Relaxed point defects in Ta3VCs4N8 (P-4)

Each is one defect in a periodic cell, named by the atoms that it adds and removes. Nearby atoms may have rearranged, and its site needn't be the most stable one. Unless it was free, the lattice is the bulk crystal's, which may come from another functional.

N in place of one Ta atom (Cs16N33Ta11V4, charge +1, atomic moments summing to 0.7 μB), loosely relaxed in r2SCAN:
64
Lattice="-12.2927 0 0 0 -12.2927 0 -6.1464 -6.1464 8.7349" pbc="T T T"
Ta -0.02 -6.139 0.018
Cs -3.155 -9.154 0.139
Cs -9.188 -3.139 0.154
N -12.285 -11.075 0.856
N -12.308 -1.225 0.882
N -6.231 -10.749 1.137
N -12.207 -7.802 1.06
N -5.823 -4.597 1.092
N -12.387 -4.496 1.074
N -6.077 -1.524 1.12
N -6.366 -7.656 1.184
Ta -12.264 -9.442 2.084
Ta -12.308 -2.838 2.086
Cs -3.013 -12.382 2.154
Cs -9.308 -12.258 2.182
Ta -6.22 -9.216 2.295
Cs -9.274 -6.292 2.307
Cs -3.028 -6.003 2.305
Ta -6.053 -3.079 2.251
N -13.863 -9.275 3.207
N -7.735 -3.209 3.231
N -10.712 -3.026 3.218
N -10.748 -9.315 3.3
N -4.544 -9.141 3.294
N -13.831 -2.958 3.316
N -4.519 -3.012 3.437
N -7.759 -9.266 3.47
V -3.07 -9.161 4.309
Cs -6.166 -6.129 4.306
V -9.194 -3.141 4.284
V -15.311 -15.345 4.435
Cs -12.315 -12.3 4.427
Cs -6.156 -12.323 4.367
V -9.276 -9.234 4.444
Cs -12.275 -6.157 4.365
N -9.127 -13.917 5.264
N -15.376 -10.656 5.302
N -15.473 -7.678 5.441
N -9.107 -4.613 5.424
N -15.275 -13.877 5.47
N -9.327 -10.711 5.47
N -9.186 -7.735 5.523
N -15.422 -4.566 5.514
Cs -12.122 -15.417 6.392
Ta -9.24 -12.392 6.453
Ta -15.381 -12.208 6.471
Cs -12.392 -9.168 6.468
Cs -6.208 -15.446 6.582
Cs -6.104 -9.159 6.556
Ta -15.59 -6.145 6.649
Ta -8.988 -6.135 6.65
N -10.819 -12.605 7.53
N -7.727 -12.366 7.644
N -16.954 -12.177 7.567
N -13.87 -12.064 7.652
N -13.941 -6.188 7.661
N -10.632 -6.045 7.677
N -7.371 -6.154 7.852
N -17.226 -6.128 7.874
Cs -15.247 -15.287 8.581
Cs -9.246 -9.275 8.587
Ta -12.288 -18.421 8.718
Ta -12.293 -12.299 8.734
N -6.162 -6.158 8.734

N in place of one Ta atom (Cs16N33Ta11V4, charge -1, atomic moments summing to 0.7 μB), loosely relaxed in r2SCAN:
64
Lattice="-12.2927 0 0 0 -12.2927 0 -6.1464 -6.1464 8.7349" pbc="T T T"
Ta -6.223 -6.239 0.038
Cs -2.87 -3.025 0.045
Ta -12.321 -12.064 0.138
Ta -12.379 -6.323 0.146
Cs -9.436 -9.176 0.375
N -6.416 -1.561 1.02
N -5.792 -10.786 1.067
N -5.954 -4.629 1.074
N -12.651 -10.397 1.204
N -12.664 -8.023 1.169
N -12.233 -1.401 1.212
N -6.448 -7.686 1.283
N -12.2 -4.73 1.266
N -13.032 -9.207 1.782
Ta -6.143 -3.071 2.182
Cs -9.123 -12.388 2.299
Cs -3.104 -12.262 2.28
Ta -6.083 -9.306 2.283
Cs -3.081 -6.075 2.261
Cs -9.194 -6.012 2.319
Ta -12.234 -3.048 2.285
N -13.787 -9.192 2.918
N -4.508 -2.863 3.208
N -4.447 -9.076 3.327
N -7.678 -3.231 3.344
N -13.84 -3.032 3.349
N -10.372 -9.218 3.371
N -10.658 -3.001 3.392
N -7.517 -9.692 3.47
Cs -12.246 -11.808 4.154
V -15.2 -9.159 4.226
Cs -12.209 -6.68 4.2
V -3.083 -15.285 4.309
Cs -6.125 -6.169 4.34
V -9.146 -15.358 4.408
Cs -6.168 -12.381 4.432
V -9.091 -9.302 4.418
N -15.299 -10.67 5.307
N -15.2 -7.675 5.336
N -8.905 -7.642 5.295
N -15.521 -4.514 5.286
N -15.365 -13.832 5.377
N -8.954 -13.839 5.36
N -9.22 -4.502 5.483
N -9.434 -10.703 5.631
Cs -12.428 -15.359 6.307
Cs -6.106 -9.225 6.403
Ta -15.389 -6.047 6.447
Cs -6.073 -15.397 6.472
Ta -15.437 -12.248 6.479
Ta -9.162 -6.181 6.475
Ta -9.272 -12.341 6.573
Cs -12.191 -9.327 6.731
N -10.766 -6.475 7.516
N -13.824 -5.852 7.53
N -10.864 -12.691 7.613
N -17.048 -12.409 7.598
N -13.952 -12.203 7.687
N -7.657 -6.122 7.713
N -16.913 -5.979 7.693
N -7.783 -12.185 7.828
Cs -9.309 -15.403 8.624
Cs -15.414 -9.156 8.659
Ta -12.282 -6.143 8.653

N in place of one V atom (Cs16N33Ta12V3, charge +2, atomic moments summing to 1.4 μB), loosely relaxed in r2SCAN:
64
Lattice="-12.2927 0 0 0 -12.2927 0 -6.1464 -6.1464 8.7349" pbc="T T T"
Ta -0.025 -12.273 0.019
Ta -6.135 -6.158 0.016
Cs -3.079 -3.085 0.129
N -12.151 -4.568 1.029
N -6.171 -1.538 1.072
N -12.22 -10.702 1.179
N -6.24 -10.743 1.215
N -12.237 -7.665 1.227
N -6.231 -7.717 1.19
N -6.095 -4.641 1.182
N -12.383 -1.486 1.194
Cs -9.219 -12.314 2.223
Cs -9.251 -6.182 2.237
Cs -3.044 -6.216 2.236
Ta -12.279 -3.091 2.248
Cs -3.091 -12.293 2.27
Ta -6.149 -3.049 2.259
Ta -12.12 -9.198 2.384
Ta -6.334 -9.22 2.385
N -13.889 -3.242 3.312
N -13.801 -9.212 3.378
N -4.663 -9.219 3.374
N -10.702 -3.048 3.387
N -7.75 -3.042 3.367
N -4.563 -2.978 3.356
N -10.452 -9.202 3.522
N -8.027 -9.196 3.525
Cs -12.317 -12.335 4.336
V -3.088 -9.231 4.341
Cs -6.07 -6.079 4.336
V -9.222 -15.356 4.398
Cs -6.086 -12.336 4.4
N -9.237 -9.221 4.365
Cs -12.346 -6.085 4.388
V -15.354 -3.096 4.359
N -9.207 -10.437 5.213
N -9.22 -8.012 5.199
N -15.203 -13.893 5.364
N -9.202 -13.786 5.373
N -15.384 -10.708 5.358
N -15.369 -7.757 5.368
N -15.466 -4.569 5.404
N -9.208 -4.648 5.352
Ta -9.202 -6.319 6.342
Ta -9.227 -12.098 6.357
Cs -6.18 -15.368 6.483
Cs -12.282 -15.342 6.474
Ta -15.353 -12.309 6.463
Cs -12.302 -9.226 6.5
Cs -6.178 -9.213 6.505
Ta -15.377 -6.165 6.487
N -16.954 -12.42 7.515
N -10.766 -12.204 7.513
N -10.705 -6.209 7.54
N -7.676 -6.214 7.504
N -7.731 -12.18 7.568
N -13.779 -6.099 7.552
N -13.857 -12.231 7.672
N -16.873 -6.213 7.694
Cs -15.388 -15.365 8.614
Ta -12.265 -18.409 8.718
Cs -9.213 -15.366 8.727
Ta -6.154 -12.31 8.711
Cs -15.381 -9.249 8.726

N in place of one V atom (Cs16N33Ta12V3, charge +1, atomic moments summing to 0.7 μB), loosely relaxed in r2SCAN:
64
Lattice="-12.2927 0 0 0 -12.2927 0 -6.1464 -6.1464 8.7349" pbc="T T T"
Ta -0.021 -12.271 0.019
Ta -6.133 -6.152 0.02
Cs -3.09 -3.093 0.114
N -12.144 -4.566 1.022
N -6.172 -1.54 1.069
N -12.219 -10.705 1.17
N -6.247 -10.747 1.217
N -12.241 -7.663 1.23
N -6.224 -7.716 1.188
N -6.084 -4.639 1.192
N -12.389 -1.486 1.199
Cs -3.047 -6.228 2.237
Ta -12.276 -3.092 2.248
Cs -9.23 -12.287 2.256
Cs -3.086 -12.263 2.272
Cs -9.246 -6.204 2.257
Ta -6.149 -3.048 2.263
Ta -12.115 -9.207 2.392
Ta -6.335 -9.218 2.39
N -13.887 -3.254 3.313
N -13.808 -9.226 3.372
N -4.657 -9.219 3.366
N -10.702 -3.044 3.383
N -7.742 -3.042 3.369
N -4.559 -2.968 3.36
N -10.466 -9.218 3.52
N -8.022 -9.179 3.527
Cs -12.312 -12.334 4.334
V -3.083 -9.227 4.339
Cs -6.071 -6.078 4.331
V -9.218 -15.348 4.399
Cs -6.112 -12.339 4.403
N -9.241 -9.224 4.366
Cs -12.347 -6.103 4.392
V -15.351 -3.095 4.36
N -9.226 -10.449 5.216
N -9.201 -8.004 5.197
N -15.186 -13.89 5.362
N -9.214 -13.791 5.378
N -15.385 -10.708 5.362
N -15.37 -7.749 5.363
N -15.475 -4.565 5.405
N -9.208 -4.639 5.359
Ta -9.239 -12.092 6.349
Ta -9.199 -6.317 6.337
Cs -6.194 -15.373 6.48
Cs -12.25 -15.328 6.472
Ta -15.352 -12.307 6.463
Cs -12.268 -9.249 6.469
Cs -6.199 -9.205 6.488
Ta -15.379 -6.167 6.484
N -16.96 -12.434 7.507
N -10.775 -12.203 7.518
N -10.706 -6.216 7.539
N -7.673 -6.205 7.504
N -13.778 -6.096 7.548
N -7.734 -12.18 7.568
N -13.865 -12.224 7.68
N -16.868 -6.219 7.693
Cs -15.393 -15.374 8.629
Ta -12.266 -18.41 8.716
Cs -9.205 -15.362 8.724
Ta -6.157 -12.313 8.709
Cs -15.371 -9.244 8.727

Ta in place of one Cs atom (Cs15N32Ta13V4, charge +4), loosely relaxed in r2SCAN:
64
Lattice="-12.2927 0 0 0 -12.2927 0 -6.1464 -6.1464 8.7349" pbc="T T T"
Cs -9.336 -9.178 0.098
Cs -2.933 -9.233 0.075
Ta -6.129 -0.14 0.086
N -6.151 -7.762 0.814
N -12.371 -1.623 0.982
N -12.329 -10.762 1.124
N -12.295 -7.669 1.055
N -5.82 -4.714 1.13
N -6.144 -10.842 1.178
N -11.932 -4.628 1.207
N -6.093 -1.688 1.228
Ta -12.304 -9.208 2.245
Ta -6.147 -9.193 2.166
Cs -3.089 -6.155 2.25
Ta -12.352 -3.041 2.223
Cs -9.422 -12.155 2.321
Cs -2.873 -12.171 2.318
Cs -9.184 -6.141 2.252
Ta -6.117 -3.198 2.348
N -14.11 -3.249 2.95
N -7.938 -3.206 3.211
N -10.678 -9.184 3.309
N -13.906 -9.139 3.345
N -7.732 -9.107 3.273
N -4.564 -9.138 3.285
N -4.597 -2.948 3.632
N -11.267 -14.66 3.937
Cs -6.189 -12.23 4.233
V -15.217 -15.323 4.312
V -9.193 -9.156 4.328
Cs -12.305 -6.219 4.268
V -9.259 -15.218 4.406
V -3.105 -9.15 4.351
Cs -6.127 -6.288 4.446
Ta -12.287 -13.538 5.191
N -14.223 -13.686 5.28
N -15.399 -7.631 5.321
N -9.214 -7.643 5.306
N -8.801 -13.796 5.36
N -15.398 -10.659 5.44
N -9.144 -10.679 5.401
N -15.117 -4.4 5.423
N -9.448 -4.377 5.404
Cs -12.323 -9.312 6.264
Ta -9.261 -12.266 6.422
Ta -9.26 -6.069 6.432
Cs -6.165 -15.396 6.484
Ta -15.307 -12.235 6.485
Cs -6.158 -9.292 6.5
Ta -15.315 -6.083 6.472
N -11.356 -12.667 6.706
Cs -12.269 -15.93 6.953
N -17.042 -12.499 7.315
N -7.658 -6.005 7.464
N -16.883 -6.019 7.567
N -13.814 -6.272 7.654
N -10.733 -6.204 7.663
N -7.958 -12.159 7.847
N -14.103 -11.966 7.939
Ta -12.352 -12.273 8.587
Ta -6.158 -12.265 8.692
Cs -15.311 -9.092 8.683
Cs -9.267 -9.057 8.686
Ta -6.165 -6.12 8.668

Ta in place of one Cs atom (Cs15N32Ta13V4, charge +3, atomic moments summing to 0.6 μB), loosely relaxed in r2SCAN:
64
Lattice="-12.2927 0 0 0 -12.2927 0 -6.1464 -6.1464 8.7349" pbc="T T T"
Cs -9.332 -9.184 0.091
Cs -2.966 -9.226 0.063
Ta -6.127 -0.166 0.104
N -6.159 -7.779 0.81
N -12.374 -1.622 0.964
N -12.338 -10.753 1.108
N -12.298 -7.669 1.057
N -5.833 -4.737 1.137
N -6.161 -10.874 1.21
N -11.935 -4.627 1.207
N -6.098 -1.711 1.24
Ta -12.299 -9.208 2.245
Ta -6.146 -9.209 2.162
Cs -9.17 -6.137 2.248
Ta -12.338 -3.03 2.227
Cs -3.094 -6.143 2.261
Cs -9.496 -12.166 2.355
Cs -2.819 -12.168 2.397
Ta -6.119 -3.221 2.363
N -14.1 -3.238 2.949
N -7.942 -3.217 3.224
N -10.674 -9.179 3.306
N -13.905 -9.135 3.336
N -7.728 -9.096 3.268
N -4.563 -9.13 3.279
N -4.591 -2.964 3.637
N -11.249 -14.655 3.909
Cs -6.186 -12.248 4.2
V -15.201 -15.319 4.321
V -9.186 -9.144 4.326
V -3.107 -9.143 4.345
Cs -12.295 -6.215 4.279
V -9.28 -15.221 4.415
Cs -6.126 -6.307 4.445
Ta -12.287 -13.451 5.127
N -14.256 -13.668 5.266
N -15.403 -7.621 5.308
N -9.21 -7.628 5.298
N -8.818 -13.79 5.358
N -9.127 -10.665 5.394
N -15.412 -10.637 5.445
N -15.103 -4.407 5.424
N -9.455 -4.378 5.423
Cs -12.312 -9.364 6.214
Ta -9.267 -12.256 6.419
Ta -9.265 -6.073 6.448
Cs -6.165 -15.389 6.464
Ta -15.304 -12.234 6.469
Cs -6.149 -9.331 6.515
Ta -15.301 -6.088 6.475
N -11.341 -12.633 6.712
Cs -12.284 -15.928 6.984
N -17.039 -12.497 7.317
N -7.649 -5.997 7.46
N -16.877 -6 7.554
N -13.812 -6.3 7.667
N -10.72 -6.237 7.688
N -7.957 -12.154 7.848
N -14.103 -11.96 7.927
Ta -12.353 -12.293 8.573
Ta -6.157 -12.266 8.692
Cs -15.292 -9.072 8.68
Cs -9.291 -9.03 8.7
Ta -6.153 -6.118 8.657

V in place of one N atom (Cs16N31Ta12V5, charge +2, atomic moments summing to 1.9 μB), loosely relaxed in r2SCAN:
64
Lattice="-12.2927 0 0 0 -12.2927 0 -6.1464 -6.1464 8.7349" pbc="T T T"
Cs -9.087 -3.045 0.045
V -12.312 -10.356 0.129
Cs -3.297 -9.047 0.152
N -12.279 -8.391 0.656
N -12.283 -2.147 0.672
N -5.964 -1.616 0.915
N -6.24 -7.76 1.073
N -5.841 -4.687 1.128
N -6.245 -10.876 1.335
N -12.24 -5.226 1.449
Cs -3.082 -12.234 2.21
Cs -9.295 -12.096 2.183
Ta -12.222 -3.405 2.154
Ta -5.993 -3.081 2.162
Ta -6.203 -9.225 2.325
Cs -9.253 -6.13 2.339
Cs -3.069 -6.01 2.381
Ta -12.3 -8.995 2.545
N -10.604 -3.126 3.175
N -7.635 -3.05 3.215
N -13.756 -3.127 3.302
N -4.437 -2.953 3.316
N -4.588 -9.133 3.389
N -7.744 -9.137 3.492
N -13.922 -8.962 3.53
N -10.706 -8.981 3.572
Cs -6.22 -12.38 4.142
V -9.129 -3.026 4.225
V -15.235 -15.293 4.338
Cs -12.329 -12.469 4.291
Cs -6.186 -6.295 4.294
V -3.188 -9.069 4.514
V -9.169 -9.079 4.591
Cs -12.327 -6.132 4.625
N -9.122 -13.769 5.165
N -15.141 -13.781 5.323
N -9.09 -4.488 5.326
N -15.319 -4.473 5.42
N -15.439 -10.59 5.478
N -9.206 -10.59 5.57
N -15.671 -7.611 5.587
N -9.01 -7.622 5.668
Cs -6.079 -15.328 6.044
Cs -12.155 -15.347 6.363
Cs -6.145 -9.657 6.401
Ta -9.269 -12.322 6.451
Ta -15.422 -12.241 6.483
Cs -12.312 -9.339 6.529
Ta -15.492 -5.961 6.614
Ta -9.113 -5.906 6.607
N -10.951 -12.515 7.353
N -17.108 -12.427 7.423
N -10.766 -5.774 7.553
N -13.895 -6.078 7.653
N -7.862 -12.403 7.795
N -14.019 -12.138 7.797
N -16.967 -17.819 7.907
N -7.663 -17.881 7.954
Ta -6.145 -6.708 8.328
Cs -15.156 -15.182 8.632
Ta -12.283 -18.388 8.722
Ta -6.209 -12.639 8.718
Ta -12.328 -12.333 8.704
Cs -9.221 -9.272 8.662

V in place of one N atom (Cs16N31Ta12V5, charge +3, atomic moments summing to 2.7 μB), loosely relaxed in r2SCAN:
64
Lattice="-12.2927 0 0 0 -12.2927 0 -6.1464 -6.1464 8.7349" pbc="T T T"
Cs -3.323 -9.064 0.135
Cs -9.094 -3.078 0.051
Ta -12.303 -0.263 0.227
N -12.254 -8.355 0.724
N -12.287 -2.077 0.77
N -6.012 -1.558 0.958
N -6.243 -7.697 1.114
N -5.872 -4.618 1.053
N -6.212 -10.804 1.298
N -12.273 -5.196 1.438
Ta -12.233 -3.411 2.197
Ta -6.013 -3.06 2.155
Cs -3.229 -12.27 2.301
Cs -9.127 -12.193 2.26
Ta -6.197 -9.179 2.327
Cs -9.232 -6.148 2.315
Cs -3.11 -6.022 2.34
Ta -12.286 -9.399 2.393
N -10.613 -3.19 3.218
N -7.645 -3.072 3.228
N -4.439 -2.977 3.29
N -13.86 -9.148 3.398
N -10.746 -9.145 3.449
N -4.563 -9.107 3.381
N -13.75 -3.179 3.371
N -7.748 -9.137 3.494
V -9.131 -3.043 4.247
V -15.261 -15.318 4.348
Cs -6.209 -12.111 4.284
Cs -6.186 -6.211 4.33
Cs -12.334 -12.507 4.459
V -9.205 -9.11 4.537
V -3.132 -9.101 4.45
Cs -12.323 -6.283 4.539
N -9.139 -13.766 5.148
N -15.203 -13.789 5.308
N -15.457 -10.596 5.431
N -9.055 -4.474 5.39
N -9.195 -10.595 5.532
N -15.536 -7.629 5.518
N -15.398 -4.474 5.458
N -9.11 -7.63 5.592
Cs -6.07 -15.154 5.886
Cs -12.171 -15.432 6.385
Ta -9.259 -12.324 6.441
Ta -15.431 -12.239 6.465
Cs -6.113 -9.353 6.529
Cs -12.313 -9.314 6.523
Ta -15.489 -6.003 6.595
Ta -9.116 -5.951 6.596
N -10.918 -12.516 7.377
N -17.084 -12.401 7.454
N -13.903 -6.041 7.65
N -10.745 -5.814 7.569
N -7.825 -12.421 7.741
N -13.985 -12.14 7.721
N -17.047 -5.695 7.873
N -7.623 -5.73 7.958
V -6.169 -16.283 8.451
Cs -15.101 -15.209 8.638
Ta -12.288 -18.355 8.721
Ta -6.204 -12.62 8.722
Ta -12.325 -12.311 8.688
Cs -9.228 -9.247 8.652

V in place of one N atom (Cs16N31Ta12V5, charge -1, atomic moments summing to 0.7 μB), loosely relaxed in r2SCAN:
64
Lattice="-12.2927 0 0 0 -12.2927 0 -6.1464 -6.1464 8.7349" pbc="T T T"
Ta -6.272 -6.235 0.08
Ta -12.244 -12.053 0.226
Cs -2.919 -8.948 0.291
N -5.777 -10.865 0.749
N -12.094 -4.454 0.849
N -6.088 -1.653 1.026
N -6.49 -7.833 1.115
N -12.301 -7.591 1.2
N -12.537 -1.377 1.218
N -5.924 -4.794 1.312
N -11.771 -10.673 1.5
Cs -9.045 -12.462 2.053
Ta -6.097 -9.465 2.066
Ta -12.323 -3.044 2.158
Cs -3.125 -12.322 2.344
Cs -9.347 -5.993 2.273
Cs -3.135 -6.026 2.324
Ta -6.075 -3.13 2.283
Ta -12.14 -9.027 2.475
N -4.495 -9.26 3.147
N -7.601 -9.886 3.187
N -10.722 -2.959 3.216
N -13.891 -3.325 3.264
N -7.683 -3.105 3.333
N -13.82 -9.138 3.443
N -4.545 -2.968 3.449
N -10.698 -8.53 3.696
Cs -12.227 -12.428 4.242
V -9.153 -9.677 4.172
Cs -6.212 -6.291 4.246
V -9.241 -15.225 4.292
V -3.121 -9.209 4.317
V -15.293 -15.372 4.395
Cs -6.221 -12.407 4.445
Cs -12.503 -5.911 4.423
N -9.168 -13.652 5.183
N -15.447 -10.707 5.348
N -15.619 -7.718 5.335
N -15.035 -13.853 5.359
V -9.927 -7.739 5.385
N -15.383 -4.55 5.462
N -9.366 -4.278 5.499
N -9.601 -10.624 5.629
Cs -6.16 -15.424 6.349
Ta -15.396 -12.3 6.448
Ta -9.374 -12.311 6.538
Cs -12.551 -9.486 6.46
Cs -6.121 -9.215 6.491
Ta -15.439 -6.177 6.497
Cs -12.254 -15.315 6.571
Ta -9.201 -5.643 6.799
N -10.746 -6.828 7.167
N -17.087 -12.524 7.345
N -13.809 -6.325 7.527
N -10.954 -12.646 7.591
N -7.847 -12.246 7.721
N -16.928 -6.132 7.717
N -14.021 -12.062 7.786
N -7.703 -17.743 7.991
Ta -12.148 -6.371 8.493
Cs -15.423 -15.325 8.661
Ta -6.177 -12.28 8.666
Cs -15.398 -9.265 8.712
Cs -9.231 -9.242 8.729
